Relaxed structures from a DFT study of interstitial H near the interface of amorphous Al2O3 on amorphous InGaZn4O7

They can include metastable forms and reference structures, such as a clean host or a free molecule. Learned potentials proposed many of the starting structures, and made any amorphous part.

A periodic cell (Al52Ga11HIn11O155Zn44, net moment 1 μB), relaxed in HSE06:
274
Lattice="11 0 0 0 11 0 0 0 25.5228" pbc="T T T"
Al 3.633 1.347 0.011
Zn 3.58 4.389 0.039
O 5.522 3.873 0.146
Zn 0.569 1.344 0.175
O 8.574 7.761 0.165
Al 10.703 4.583 0.328
Zn 2.236 6.982 0.377
Zn 10.525 7.899 0.428
Zn 5.102 8.636 0.367
Ga 6.651 0.496 0.499
O 7.018 9.729 0.566
In 7.587 5.821 0.664
O 3.214 8.851 0.765
Zn 8.619 2.301 1.404
O 3.004 5.611 1.416
O 6.018 7.205 1.41
O 3.966 1.855 1.669
O 10.432 1.551 1.794
O 7.766 3.982 2.037
O 6.873 1.36 2.1
O 10.88 4.47 2.108
O 0.887 7.595 2.082
In 7.749 8.445 2.112
In 5.724 3.196 2.255
Zn 4.471 6.522 2.372
O 8.661 6.576 2.534
Zn 1.377 5.682 2.577
Zn 2.387 8.891 2.604
Zn 10.682 10.893 2.749
Ga 3.066 0.968 3.025
O 9.541 9.338 2.952
O 1.678 10.685 3
Zn 0.327 2.782 3.152
O 4.877 4.87 3.291
Zn 10.508 7.679 3.519
In 8.932 4.814 3.626
O 3.806 7.912 3.621
O 6.968 9.584 3.637
O 4.393 0.012 3.842
O 2.172 2.43 3.788
Zn 6.311 0.645 3.853
O 5.536 2.534 4.359
Zn 5.293 8.951 4.439
O 1.955 5.462 4.454
In 3.44 3.852 4.628
Ga 8.651 10.006 4.604
O 10.186 3.375 4.683
O 10.28 0.161 4.757
Zn 5.766 5.731 4.804
O 0.953 8.408 4.85
O 9.955 6.338 5.014
Zn 1.078 10.366 5.017
Zn 2.623 7.297 5.082
O 7.58 5.019 5.268
O 7.675 0.429 5.353
O 6.351 7.379 5.554
Zn 4.239 0.485 5.725
In 0.372 4.82 5.741
O 8.919 8.66 5.844
Zn 9.402 1.573 5.892
Ga 8.132 6.863 5.892
O 4.653 4.662 6.06
O 2.372 0.184 6.209
In 6.437 3.239 6.171
O 5.075 9.754 6.204
In 10.774 7.958 6.556
O 1.808 3.552 6.667
O 3.249 7.711 6.867
Zn 6.621 10.831 6.905
O 5.344 1.471 7.041
Zn 1.46 1.649 6.973
O 8.162 2.455 7.145
Zn 5.296 8.121 7.207
O 0.546 6.164 7.427
Zn 2.768 9.586 7.434
O 10.669 1.431 7.6
O 8.683 6.867 7.727
O 0.798 9.276 7.707
Zn 4.685 5.172 7.922
O 6.235 4.066 8.193
Zn 2.257 6.846 8.26
Zn 9.658 2.859 8.518
Ga 1.95 3.816 8.513
O 6.755 9.736 8.488
Zn 4.191 1.168 8.575
O 5.598 6.796 8.563
Zn 0 10.772 8.593
Zn 6.936 2.372 8.789
Zn 7.303 5.641 8.803
O 2.527 2.109 8.942
Zn 10.241 5.728 8.938
O 3.824 10.28 8.945
O 3.107 5.115 9.044
In 8.308 8.526 9.029
O 0.388 3.993 9.432
O 8.779 4.487 9.357
O 9.463 10.117 9.692
O 5.596 1.474 9.967
O 2.527 7.528 10.038
O 8.509 2.063 10.067
Zn 5.712 10.305 10.118
O 1.147 10.842 10.211
O 10.486 7.103 10.295
O 7.573 7.159 10.406
Zn 5.611 7.376 10.414
In 2.858 9.568 10.695
Ga 8.567 0.393 10.807
In 1.978 1.586 10.912
Zn 3.441 5.539 10.971
Ga 8.415 3.697 11.093
Ga 1.081 7.242 11.131
O 4.791 8.909 11.287
Ga 5.415 2.503 11.446
O 6.603 3.909 11.414
Zn 0.401 4.397 11.371
Zn 10.727 9.89 11.354
O 7.142 10.521 11.446
O 3.663 3.332 11.476
Zn 8.991 6.978 11.72
O 3.411 0.362 11.822
O 9.598 4.926 11.858
O 4.975 6.199 11.936
O 1.207 8.815 12.05
O 9.865 0.463 12.089
O 1.712 5.74 12.093
O 0.765 2.664 12.176
H 3.327 3.555 12.361
O 9.412 8.689 12.65
Zn 6.453 5.313 12.819
O 8.477 2.624 12.907
Zn 4.757 7.879 13.003
Zn 7.74 9.614 13.029
Ga 10.203 1.964 13.111
O 5.588 1.677 13.167
Al 4.081 0.526 13.415
O 8.004 6.251 13.622
Zn 0.03 8.61 13.702
Zn 9.677 5.29 13.794
O 3.025 7.524 13.886
Al 2.027 6.045 14.014
Ga 7.157 2.425 14.146
O 6.369 8.36 14.12
Zn 1.559 2.687 14.193
O 2.807 4.392 14.203
O 0.228 6.697 14.208
O 3.18 1.653 14.319
Zn 4.399 3.164 14.32
O 0.181 1.246 14.432
O 10.59 3.765 14.409
O 6.225 4.068 14.399
O 4.236 9.992 14.35
O 7.223 10.68 14.629
O 1.263 9.64 14.852
Al 7.586 7.33 14.984
Al 2.87 8.906 14.955
Al 5.809 9.788 15.274
Al 0.384 0.007 15.574
O 7.829 1.9 15.804
O 9.07 7.827 15.846
O 1.798 5.959 15.93
Al 8.148 0.188 16.01
O 4.353 5.687 16.03
Al 0.189 6.726 16.026
O 9.732 10.421 15.975
Al 10.8 3.809 16.128
Al 5.928 4.801 16.108
Al 2.954 4.468 16.168
O 6.809 6.403 16.236
O 1.528 3.256 16.273
O 4.637 3.25 16.27
O 5.351 0.168 16.585
O 10.128 5.441 16.605
O 3.197 8.387 16.597
O 6.393 8.913 16.712
O 7.426 4.182 17.013
Al 9.754 8.961 16.979
O 0.925 0.555 17.069
O 0.357 8.187 17.063
Al 4.883 1.77 17.197
O 9.88 2.914 17.26
Al 3.562 6.5 17.445
Al 8 2.559 17.548
Al 1.648 2.003 17.552
Al 8.602 5.364 17.58
O 7.761 0.003 17.747
Al 6.455 7.464 17.804
Al 1.938 8.644 17.84
O 3.063 4.755 17.944
O 3.306 1.525 17.972
Al 6.111 10.244 18
O 6.224 2.34 18.252
O 5.068 6.545 18.45
O 7.818 6.606 18.571
O 2.449 7.198 18.637
O 9.509 9.427 18.675
O 2.234 10.031 18.84
O 1.123 2.95 18.937
O 8.835 1.896 19.086
Al 10.233 3.078 19.115
O 9.198 4.578 19.127
O 5.996 8.815 19.085
Al 8.968 0.137 19.248
O 5.115 0.139 19.334
Al 3.35 0.322 19.269
Al 2.536 4.197 19.506
Al 5.778 3.108 19.753
O 3.978 3.122 20.104
O 6.485 4.701 20.073
O 1.155 5.299 20.077
Al 5.218 5.931 20.101
O 0.751 8.41 20.147
Al 10.025 8.505 20.074
Al 8.205 5.632 20.171
O 10.694 0.249 20.265
Al 2.048 6.961 20.343
Al 1.196 10.142 20.432
O 9.353 7.001 20.476
O 3.591 5.581 20.637
Al 5.063 8.639 20.58
O 7.777 10.809 20.557
O 2.464 0.41 20.796
Al 6.131 0.35 20.888
O 10.556 3.025 20.945
O 3.335 8.33 20.978
O 5.921 2.073 21.168
O 5.88 7.16 21.197
Al 0.59 4.36 21.425
O 9.54 9.191 21.647
Al 10.763 1.424 21.672
O 5.311 9.986 21.658
Al 4.263 2.637 21.852
O 2.214 3.757 22.029
O 8.391 5.555 22.031
O 1.857 6.64 22.138
Al 9.046 7.3 22.199
Al 8.428 10.487 22.228
O 0.96 10.078 22.363
O 9.251 1.13 22.521
Al 3.303 5.335 22.511
Al 2.363 0.319 22.59
O 3.972 1.147 22.767
O 4.733 4.087 22.809
Al 3 8.063 22.75
O 1.085 1.622 22.923
O 6.853 0.322 22.971
O 10.804 4.816 22.954
O 7.651 7.94 23.009
Al 5.996 7.216 23.092
O 4.234 6.823 23.158
Al 8.973 4.585 23.343
O 10.459 7.494 23.268
O 7.573 3.382 23.389
Al 10.633 9.307 23.376
Al 5.081 10.555 23.383
Al 7.91 1.661 23.539
O 3.274 9.839 23.473
Al 0.84 6.355 23.652
Al 1.661 3.271 23.762
O 8.981 9.949 23.892
Al 6.058 4.216 23.998
O 2.291 5.088 24.073
O 5.769 8.866 24.083
O 6.556 5.876 24.21
O 1.958 7.864 24.215
Al 7.717 8.892 24.555
O 3.032 2.74 24.742
Al 2.132 9.569 24.993
O 5.061 0.405 25.066
O 0.408 3.168 25.079
O 9.093 4.741 25.116
O 0.314 9.53 25.08
O 8.014 1.471 25.258
O 0.358 6.15 25.411
O 2.186 0.325 25.454

A periodic cell (Al104Ga22HIn22O310Zn88, charge +1), relaxed in HSE06:
547
Lattice="11 11 0 -11 11 0 0 0 25.5228" pbc="T T T"
Zn 3.569 4.39 0.036
Al -7.38 12.348 0.032
Al 3.623 12.349 0.035
Zn 3.578 15.394 0.04
Zn 0.558 1.341 0.187
O -2.438 7.761 0.164
Zn 0.562 12.353 0.179
O -5.482 14.887 0.156
O 5.526 14.888 0.163
O -2.433 18.764 0.163
Al -0.31 4.585 0.332
Al -0.306 15.597 0.33
Zn 2.247 17.974 0.349
Zn 2.235 6.982 0.376
Zn -0.484 7.906 0.424
Zn -5.906 8.635 0.358
Zn 5.094 8.64 0.37
Zn -0.476 18.914 0.417
Ga -4.358 11.498 0.494
Ga 6.648 11.5 0.497
O -4.001 9.728 0.563
O 7.007 9.731 0.565
In -3.424 5.825 0.657
In -3.42 16.829 0.659
O -7.795 8.841 0.76
O 3.204 8.848 0.773
O 3.001 5.612 1.421
O -4.984 7.203 1.411
O 6.017 7.204 1.413
Zn -2.381 13.298 1.404
Zn 8.624 13.294 1.412
O 3.003 16.618 1.419
O -7.036 12.862 1.689
O 3.965 12.865 1.69
O -0.561 1.556 1.827
O -0.563 12.563 1.817
O -3.22 3.981 2.056
O -0.126 4.478 2.115
O 0.879 7.601 2.091
In -3.251 8.452 2.102
In 7.754 8.453 2.102
O -4.128 12.362 2.098
O 6.875 12.362 2.102
O -3.223 14.982 2.053
O -0.124 15.487 2.113
O 0.875 18.607 2.088
In -5.273 14.198 2.255
In 5.73 14.199 2.259
Zn 4.469 6.523 2.372
Zn 4.469 17.527 2.374
O -2.336 6.588 2.544
O -2.339 17.588 2.543
Zn 1.37 5.696 2.571
Zn -8.625 8.902 2.601
Zn 2.377 8.903 2.611
Zn 1.372 16.708 2.567
Zn -0.292 10.902 2.776
Zn 10.719 10.898 2.793
O -1.457 9.357 2.938
O -1.458 20.358 2.945
O -9.313 10.686 3.044
O 1.681 10.69 3.039
Ga -7.935 11.964 3.046
Ga 3.063 11.968 3.044
Zn 0.339 13.801 3.15
Zn 0.34 2.795 3.157
O -6.119 15.877 3.301
O 4.882 15.878 3.301
Zn -0.503 7.695 3.531
Zn -0.5 18.697 3.532
In -2.054 4.826 3.632
O -7.198 7.918 3.616
O 3.803 7.913 3.618
O -4.035 9.582 3.629
O 6.963 9.579 3.629
In -2.055 15.826 3.631
O 2.186 2.448 3.796
O -6.592 11.017 3.845
O 4.402 11.016 3.842
O 2.184 13.451 3.794
Zn -4.685 11.646 3.851
Zn 6.311 11.641 3.851
O 1.967 5.46 4.445
Zn -5.704 8.944 4.436
Zn 5.298 8.935 4.436
O -5.449 13.546 4.356
O 5.548 13.543 4.357
O 1.967 16.465 4.442
In 3.453 3.858 4.625
Ga -2.354 10.004 4.587
Ga 8.645 10.001 4.59
In 3.45 14.862 4.624
O -0.783 3.401 4.686
O -0.783 14.403 4.682
Zn -5.233 5.716 4.83
O -0.723 11.159 4.773
O 10.28 11.155 4.784
Zn -5.234 16.714 4.83
O 0.936 8.387 4.86
O 0.933 19.384 4.861
O -1.029 6.31 5.017
O -1.032 17.311 5.018
Zn 2.618 7.308 5.075
Zn 1.043 10.34 5.125
Zn 2.618 18.316 5.076
Zn -9.961 10.331 5.165
O -3.41 5.015 5.278
O -3.411 16.015 5.278
O -3.324 11.418 5.353
O 7.674 11.416 5.351
O -4.645 7.367 5.555
O 6.354 7.365 5.557
In 0.393 4.832 5.735
Zn -6.74 11.466 5.731
Zn 4.256 11.464 5.728
In 0.394 15.834 5.732
O -2.069 8.627 5.779
O -2.071 19.627 5.784
Ga -2.869 6.859 5.902
Zn -1.581 12.534 5.934
Zn 9.418 12.532 5.934
Ga -2.869 17.859 5.902
O -6.355 15.639 6.082
O 4.644 15.641 6.08
O -5.909 9.738 6.199
O 5.088 9.736 6.194
O -8.593 11.22 6.217
O 2.398 11.214 6.203
In -4.548 14.219 6.179
In 6.447 14.219 6.178
In -0.245 7.945 6.583
In -0.246 18.943 6.586
O 1.802 3.583 6.684
O 1.8 14.581 6.68
O 3.248 7.716 6.851
Zn -4.365 10.802 6.908
Zn 6.632 10.802 6.905
O 3.247 18.727 6.852
Zn 1.511 1.661 7.032
O -5.625 12.457 7.021
O 5.37 12.454 7.02
Zn 1.511 12.658 7.027
O 8.184 13.447 7.141
O -2.809 13.456 7.144
Zn -5.682 8.119 7.219
Zn 5.318 8.122 7.222
O 0.56 6.16 7.42
Zn 2.761 9.581 7.439
O 0.564 17.163 7.418
Zn -8.233 9.585 7.466
O 0.749 20.446 7.522
O -0.301 1.463 7.606
O 0.752 9.422 7.552
O -0.302 12.461 7.601
O -2.27 6.899 7.727
O -2.271 17.899 7.729
Zn 4.687 5.119 7.968
Zn 4.684 16.116 7.968
Zn 2.317 6.793 8.243
O -4.741 15.045 8.189
O 6.253 15.038 8.189
Zn 2.326 17.793 8.245
Zn -1.307 2.853 8.541
Ga 1.97 3.838 8.533
O -5.4 6.757 8.536
O 5.608 6.757 8.536
O -4.225 9.662 8.457
O 6.772 9.661 8.454
Zn -1.297 13.858 8.549
Ga 1.971 14.831 8.532
Zn 0.037 10.823 8.646
Zn -6.764 12.187 8.574
Zn 4.232 12.179 8.573
Zn 0.043 21.823 8.655
Zn -3.691 5.628 8.826
Zn -4.006 13.367 8.801
Zn 6.985 13.357 8.795
Zn -3.68 16.628 8.82
O -7.16 10.308 8.939
O 3.836 10.296 8.912
O -8.436 13.129 8.915
O 2.557 13.116 8.905
Zn -0.756 5.722 8.951
Zn -0.74 16.722 8.953
O 3.123 5.119 9.124
In -2.668 8.511 9.122
In 8.328 8.511 9.121
O 3.118 16.117 9.119
O -2.212 4.462 9.338
O 0.4 4.014 9.433
O 0.401 15.01 9.433
O -2.202 15.473 9.352
O -1.494 10.119 9.707
O 9.51 10.111 9.709
O 2.378 7.711 9.885
O -5.325 12.421 9.937
O 5.68 12.395 9.935
O 2.397 18.732 9.876
Zn -5.289 10.25 10.088
Zn 5.713 10.249 10.089
O -2.437 13.047 10.08
O 8.555 13.031 10.076
O -0.546 7.114 10.282
O -9.821 10.961 10.265
O 1.173 10.96 10.262
O -0.517 18.11 10.28
O -3.46 7.099 10.408
Zn -5.47 7.286 10.395
Zn 5.543 7.276 10.393
O -3.449 18.098 10.419
In -8.139 9.618 10.709
In 2.846 9.613 10.666
Ga -2.426 11.375 10.823
Ga 8.568 11.36 10.823
In -8.854 12.69 10.981
In 2.145 12.688 10.984
Ga -2.584 3.665 11.096
Ga 1.087 7.26 11.072
Ga -2.565 14.684 11.107
Ga 1.12 18.256 11.071
Zn 3.479 5.112 11.216
O 4.761 8.847 11.224
Zn 3.486 16.097 11.223
O -6.221 8.856 11.255
Zn 0.395 4.384 11.386
Zn -0.207 9.966 11.393
O -3.836 10.429 11.385
O 7.177 10.386 11.387
Ga -5.593 13.477 11.4
Ga 5.402 13.453 11.4
O -4.385 14.893 11.369
O 6.603 14.874 11.366
Zn 0.411 15.407 11.394
Zn -0.205 20.96 11.403
O 3.707 14.173 11.514
O -7.291 14.192 11.553
Zn -2.021 6.958 11.727
Zn -1.991 17.957 11.719
O -1.413 4.916 11.836
O 3.474 11.301 11.825
O -6.048 6.146 11.944
O -7.548 11.324 11.87
O -1.397 15.938 11.864
O 4.947 6.15 11.956
O 1.698 5.764 12.069
O 1.216 8.801 12.066
O 1.727 16.766 12.069
O 1.211 19.806 12.052
O 0.741 2.65 12.177
O -1.194 11.427 12.168
O 9.795 11.413 12.173
O 0.737 13.661 12.165
O -1.612 8.667 12.638
O -1.578 19.63 12.679
Zn -4.538 5.284 12.778
Zn -4.508 16.307 12.764
O -2.535 2.623 12.899
Zn 4.737 7.889 12.941
O -2.526 13.637 12.893
Zn -6.243 7.855 12.983
Zn -3.264 9.603 13.021
Zn 7.77 9.581 13.035
Ga -0.81 1.956 13.127
O -5.37 12.636 13.139
O 5.619 12.617 13.146
Ga -0.801 12.971 13.121
Al 4.098 11.517 13.427
Al -6.879 11.551 13.454
O -3.008 6.236 13.607
O -3.006 17.224 13.645
Zn -0.009 8.611 13.683
Zn 0.052 19.565 13.701
Zn -1.379 5.233 13.78
Zn -1.322 16.295 13.817
O 3.038 18.542 13.892
Al 1.899 6.048 13.99
O 3.078 7.429 13.998
Al 2.05 17.071 14.029
O -4.637 8.334 14.13
O 6.321 8.33 14.098
Ga -3.878 13.404 14.098
Ga 7.118 13.398 14.12
Zn 4.317 14.23 14.075
Zn -6.701 14.287 14.068
Zn 1.568 2.648 14.161
O 0.16 6.693 14.175
Zn 1.572 13.7 14.15
O 2.754 15.429 14.245
O 2.709 4.443 14.256
O 3.177 12.647 14.297
O -4.825 15.06 14.338
O 6.2 15.053 14.343
O 0.266 17.663 14.278
O 0.194 1.226 14.43
O -0.452 3.73 14.393
O -6.756 9.998 14.36
O 4.201 9.959 14.353
O 0.195 12.249 14.429
O -7.769 12.685 14.372
O -0.445 14.745 14.41
O 7.211 10.63 14.617
O -3.782 10.663 14.612
O 1.258 20.628 14.849
O 1.237 9.608 14.858
Al -3.401 7.315 14.973
Al -8.124 8.927 14.957
Al 2.844 8.891 14.976
Al -3.481 18.301 14.985
H 4.111 6.401 15.213
Al -5.192 9.776 15.264
Al 5.786 9.765 15.256
Al -10.64 10.98 15.573
Al 0.372 11.002 15.563
O -1.884 7.813 15.822
O -3.196 12.91 15.766
O 7.801 12.871 15.777
O 1.674 5.972 15.945
O -2.06 18.793 15.918
O 4.233 5.784 15.957
Al 0.043 6.75 16.005
O -1.291 10.429 15.962
O 9.708 10.385 15.954
Al -2.872 11.203 15.986
Al 8.128 11.162 15.992
O 4.393 16.686 16.021
O 1.912 17.019 16.016
Al -0.277 3.791 16.114
Al 2.797 4.467 16.145
Al -0.206 14.765 16.121
Al -5.037 15.71 16.062
Al 5.917 15.763 16.054
Al 0.286 17.689 16.094
O 4.593 14.227 16.157
O -6.387 14.368 16.226
Al 3.011 15.418 16.156
O -4.374 17.381 16.172
O 1.452 3.237 16.269
O -4.109 6.366 16.259
O 1.521 14.254 16.268
O -0.981 5.416 16.558
O 3.146 8.346 16.626
O -7.807 8.424 16.602
O 5.321 11.15 16.558
O -5.655 11.203 16.562
O -0.805 16.419 16.634
O -4.595 8.927 16.71
O 6.325 8.885 16.699
O -3.633 4.132 16.991
Al -1.274 8.985 16.982
O -3.518 15.193 16.957
Al -1.29 19.932 16.976
O 0.309 8.19 17.081
O -10.111 11.523 17.079
O 0.909 11.54 17.064
Al -6.161 12.829 17.111
Al 4.842 12.771 17.117
O 0.332 19.189 17.062
O -1.155 2.864 17.251
O -1.138 13.894 17.265
Al 3.503 17.491 17.393
Al 1.59 1.986 17.544
Al -2.528 5.393 17.522
Al 3.464 6.536 17.508
Al 1.632 12.995 17.538
Al -3.014 13.542 17.526
Al 7.956 13.524 17.533
Al -2.331 16.335 17.598
O 7.727 10.987 17.731
O -3.254 11.053 17.733
Al 6.411 7.43 17.774
Al -4.589 7.491 17.819
Al 1.926 19.658 17.839
O 3.026 4.788 17.898
Al 1.87 8.657 17.862
O -7.721 12.554 17.924
O 3.097 15.718 17.939
Al 6.07 10.223 17.982
Al -4.91 10.287 17.987
O 3.293 12.521 17.951
O 6.162 13.316 18.218
O -4.816 13.391 18.188
O 5.017 6.503 18.417
O -5.989 6.591 18.437
O -3.212 17.567 18.513
O -3.241 6.622 18.594
O 2.404 18.186 18.617
O 2.383 7.221 18.68
O -1.534 9.443 18.675
O -1.514 20.431 18.668
O -8.764 10.041 18.84
O 2.204 10.043 18.845
O 1.094 2.965 18.921
O 1.105 13.936 18.929
Al -0.823 3.088 19.098
O -1.859 4.583 19.075
O 5.954 8.781 19.068
O -5.032 8.856 19.075
O -2.205 12.918 19.101
O 8.78 12.893 19.091
Al -0.778 14.065 19.128
Al 8.937 11.133 19.238
Al -7.663 11.358 19.243
O -1.792 15.581 19.151
O 5.085 11.104 19.333
O -5.901 11.182 19.321
Al -2.058 11.158 19.253
Al 3.329 11.335 19.264
Al 2.5 4.205 19.476
Al 2.521 15.185 19.49
Al -5.25 14.112 19.721
Al 5.735 14.098 19.722
O -4.558 4.694 20.047
O 1.134 5.3 20.085
Al -5.811 5.94 20.07
Al 5.191 5.932 20.094
Al -1.01 8.514 20.07
O -7.052 14.139 20.074
O 3.941 14.102 20.11
O -4.538 15.706 20.058
O 1.142 16.286 20.072
O 0.732 19.416 20.137
Al -0.994 19.523 20.069
Al -2.819 5.63 20.152
O 0.716 8.427 20.158
Al -2.826 16.634 20.161
O -0.332 11.261 20.265
O 10.675 11.252 20.253
Al 2.033 17.954 20.329
Al 2.004 6.972 20.376
Al -9.813 10.151 20.416
Al 1.17 10.157 20.436
O -1.661 6.998 20.468
O -1.716 18.034 20.452
O 3.564 5.589 20.633
Al -5.961 8.648 20.568
Al 5.037 8.648 20.579
O -3.248 10.822 20.558
O 7.753 10.796 20.555
O 3.573 16.579 20.633
O -8.556 11.441 20.775
O 2.443 11.42 20.798
O -0.472 3.029 20.931
Al 6.108 11.344 20.867
Al -4.896 11.364 20.879
O -7.688 8.334 20.969
O 3.308 8.339 20.993
O -0.447 14.018 20.956
O -5.107 13.09 21.145
O 5.902 13.066 21.145
O -5.143 7.165 21.18
O 5.853 7.159 21.191
Al 0.574 4.348 21.425
Al 0.583 15.358 21.43
O -1.489 9.193 21.646
O -5.713 9.997 21.65
Al -0.257 1.426 21.658
O 5.3 9.986 21.666
Al -0.246 12.421 21.687
O -1.468 20.2 21.651
Al -6.767 13.653 21.833
Al 4.258 13.634 21.851
O 2.204 3.753 22.035
O -2.623 5.546 22.02
O 2.199 14.761 22.047
O -2.615 16.558 22.023
O 1.839 17.638 22.131
O 1.837 6.641 22.155
Al -1.97 7.294 22.191
Al -2.596 10.494 22.226
Al 8.407 10.489 22.227
Al -1.975 18.308 22.187
O -10.046 10.084 22.346
O 0.933 10.094 22.364
Al 3.286 5.338 22.513
O -1.764 12.13 22.528
O 9.234 12.131 22.515
Al 3.29 16.336 22.506
Al -8.651 11.331 22.568
Al 2.35 11.325 22.59
Al -8.02 8.069 22.738
Al 2.987 8.071 22.764
O 3.962 12.149 22.773
O -7.045 12.162 22.754
O -6.284 15.093 22.808
O 4.719 15.082 22.817
O 1.063 1.625 22.921
O 1.074 12.622 22.946
O -0.208 4.807 22.959
O -3.365 7.929 23.006
O 7.631 7.945 23.003
O -4.168 11.337 22.971
O 6.84 11.326 22.987
O -0.208 15.819 22.959
Al -5.022 7.216 23.075
Al 5.978 7.221 23.088
O -6.784 6.829 23.151
O 4.216 6.825 23.164
Al -2.042 4.584 23.339
O -0.56 7.495 23.268
Al -2.038 15.593 23.341
O -0.559 18.497 23.258
Al -0.39 9.312 23.373
Al -5.938 10.569 23.376
Al 5.069 10.569 23.386
O -3.439 14.389 23.394
O 7.56 14.381 23.398
Al -0.38 20.314 23.358
O 3.253 9.85 23.485
O -7.743 9.855 23.473
Al -3.104 12.668 23.541
Al 7.903 12.661 23.544
Al 0.823 17.361 23.645
Al 0.821 6.355 23.659
Al 1.646 3.267 23.769
Al 1.655 14.276 23.774
O -2.044 9.95 23.89
O 8.967 9.951 23.89
Al -4.956 15.222 23.996
Al 6.047 15.218 24
O 2.276 5.086 24.081
O -5.244 8.872 24.074
O 5.752 8.869 24.086
O 2.286 16.097 24.084
O -4.462 5.88 24.208
O 1.941 7.87 24.225
O -4.455 16.882 24.208
O 1.942 18.874 24.205
Al -3.304 8.887 24.546
Al 7.704 8.895 24.549
O -7.985 13.736 24.757
O 3.02 13.74 24.764
Al -8.877 9.575 24.99
Al 2.117 9.575 25.005
O 0.393 3.164 25.093
O -1.92 4.746 25.118
O 0.296 9.538 25.079
O -5.952 11.416 25.068
O 5.051 11.412 25.079
O 0.399 14.177 25.093
O -1.918 15.749 25.12
O 0.303 20.542 25.066
O -2.991 12.475 25.261
O 8.019 12.473 25.266
O 0.345 6.153 25.421
O 0.35 17.162 25.412
O -8.823 11.321 25.498
O 2.176 11.324 25.5
